Relaxed structures: P-43m Cu3TaS4(110) on Fd-3m MgAl2O4(110)

1 cell of Cu3TaS4(110) on 1 of MgAl2O4(110), with [001] along [1-10]; the film is strained by +4.6% and +4.6% in the plane and −3.0% along its normal. The learned potential PET-MAD placed the film on the substrate, for up to three pairs of terminations. DFT then relaxed up to 6 Å on each side of the interface, with the rest of the substrate held and the rest of the film rigid, and the same atoms of each slab alone.

The interface (28 Al, 15 Cu, 14 Mg, 56 O, 20 S and 5 Ta atoms), relaxed in r2SCAN+rVV10:
138
Lattice="5.7005 0 0 0 8.0617 0 0 0 51.84" pbc="T T F"
O 3.697 4.549 6.504
O 2.929 1.198 6.71
Al 3.006 3.001 6.838
Mg 2.95 5.984 7.703
O 1.476 2.97 7.767
Mg 5.477 4.125 7.756
O 1.402 7.169 7.913
Al 1.571 0.89 7.984
O 4.378 7.204 8.02
Al 4.166 0.88 8.125
O 4.21 2.736 8.169
O 0.067 0.906 9.044
Al 0.059 6.991 9.196
O 2.78 1.151 9.326
O 0.004 5.119 9.425
Al 2.868 3.035 9.471
O 2.862 4.902 9.452
Mg 0.008 1.99 10.708
Al 1.419 5.048 10.732
Al 4.286 5.063 10.746
O 1.259 6.923 10.737
O 1.563 3.14 10.766
O 4.139 3.13 10.818
O 4.456 6.942 10.757
Mg 2.849 7.974 10.811
O 2.85 4.93 12.02
O 0 5.147 12.02
Al 2.85 3.023 12.173
Al 0 7.054 12.173
O 0 0.899 12.326
O 2.85 1.116 12.326
Al 1.425 1.008 13.598
Al 4.275 1.008 13.598
O 1.578 2.915 13.598
O 4.122 2.915 13.598
Mg 0 4.031 13.598
Mg 2.85 6.046 13.598
O 1.272 7.162 13.598
O 4.429 7.162 13.598
O 0 0.899 14.87
O 2.85 1.116 14.87
Al 2.85 3.023 15.023
Al 0 7.054 15.023
O 2.85 4.93 15.176
O 0 5.147 15.176
Mg 2.85 0 16.448
Mg 0 2.015 16.448
O 1.578 3.131 16.448
O 4.122 3.131 16.448
Al 1.425 5.039 16.448
Al 4.275 5.039 16.448
O 1.272 6.946 16.448
O 4.429 6.946 16.448
O 2.85 4.93 17.72
O 0 5.147 17.72
Al 2.85 3.023 17.873
Al 0 7.054 17.873
O 0 0.899 18.027
O 2.85 1.116 18.027
Al 1.425 1.008 19.299
Al 4.275 1.008 19.299
O 1.578 2.915 19.299
O 4.122 2.915 19.299
Mg 0 4.031 19.299
Mg 2.85 6.046 19.299
O 1.272 7.162 19.299
O 4.429 7.162 19.299
O 0 0.899 20.57
O 2.85 1.116 20.57
Al 2.85 3.023 20.724
Al 0 7.054 20.724
O 2.85 4.93 20.877
O 0 5.147 20.877
O 4.138 3.149 22.129
O 1.257 6.928 22.13
Mg 2.848 7.984 22.087
Mg 0.011 2.023 22.151
O 1.578 3.148 22.15
Al 1.422 5.048 22.153
Al 4.289 5.05 22.155
O 4.453 6.938 22.162
O 2.854 4.918 23.444
O 2.861 1.19 23.544
Al 2.871 3.066 23.524
O 0.008 5.115 23.463
Al 0.035 6.998 23.675
O 0.049 0.947 23.796
Al 4.205 0.958 24.75
Al 1.595 0.913 24.831
O 1.416 7.23 24.834
O 4.199 2.807 24.944
O 4.361 7.25 24.911
O 1.559 2.82 25.076
Mg 5.68 4.061 25.123
Mg 2.859 5.998 25.097
O 2.978 1.048 26.167
Al 2.909 2.911 26.335
O 3.24 4.653 26.464
S 0.195 5.603 27.027
Cu 3.869 7.478 27.115
Ta 4.05 5.022 28.364
S 2.66 3.011 28.675
Cu 1.263 4.88 28.897
S 2.71 6.84 28.857
Cu 4.157 2.758 30.425
S 5.306 4.758 30.429
S 5.517 0.789 30.499
Cu 4.227 6.78 30.548
Cu 1.304 0.808 32.366
Ta 4.155 0.806 32.366
S 2.797 2.67 32.363
S 2.791 7.007 32.367
S 5.518 0.807 34.226
Cu 4.201 2.825 34.233
S 5.519 4.837 34.242
Cu 4.205 6.849 34.231
S 2.791 2.976 36.103
Cu 1.304 4.839 36.102
Ta 4.155 4.837 36.102
S 2.797 6.7 36.099
S 5.519 0.806 37.978
Cu 4.205 2.818 37.967
S 5.518 4.838 37.962
Cu 4.201 6.856 37.969
Cu 1.304 0.808 39.838
Ta 4.155 0.806 39.838
S 2.797 2.67 39.835
S 2.791 7.007 39.839
S 5.512 0.801 41.697
Cu 4.128 2.811 41.729
S 5.486 4.79 41.721
Cu 4.265 6.803 41.66
Cu 1.329 4.902 43.503
S 2.813 6.765 43.472
S 2.77 3.042 43.598
Ta 4.175 4.838 43.62
Cu 4.429 6.981 44.977
S 5.66 5.203 45.391

The strained slab of P-43m Cu3TaS4(110) alone (15 Cu, 20 S and 5 Ta atoms), relaxed in r2SCAN+rVV10:
40
Lattice="5.7005 0 0 0 8.0617 0 0 0 32" pbc="T T F"
S 5.666 5.215 6.701
Cu 4.422 7.003 7.064
S 2.793 3.099 8.483
Ta 4.199 4.897 8.49
Cu 1.346 4.958 8.586
S 2.84 6.827 8.608
S 5.522 0.855 10.398
Cu 4.149 2.875 10.357
S 5.51 4.851 10.395
Cu 4.258 6.855 10.435
Cu 1.314 0.861 12.259
Ta 4.165 0.858 12.259
S 2.807 2.722 12.256
S 2.801 7.059 12.26
S 5.528 0.859 14.119
Cu 4.211 2.877 14.126
S 5.529 4.889 14.136
Cu 4.215 6.901 14.124
S 2.801 3.029 15.996
Cu 1.314 4.891 15.995
Ta 4.165 4.889 15.995
S 2.807 6.753 15.992
S 5.529 0.858 17.872
Cu 4.215 2.87 17.86
S 5.528 4.89 17.855
Cu 4.211 6.908 17.862
Cu 1.314 0.861 19.731
Ta 4.165 0.858 19.732
S 2.807 2.722 19.728
S 2.801 7.059 19.732
S 5.522 0.854 21.59
Cu 4.138 2.864 21.622
S 5.497 4.843 21.614
Cu 4.275 6.856 21.554
Cu 1.339 4.955 23.396
S 2.824 6.817 23.366
S 2.78 3.095 23.492
Ta 4.185 4.89 23.513
Cu 4.439 7.033 24.87
S 5.67 5.255 25.284
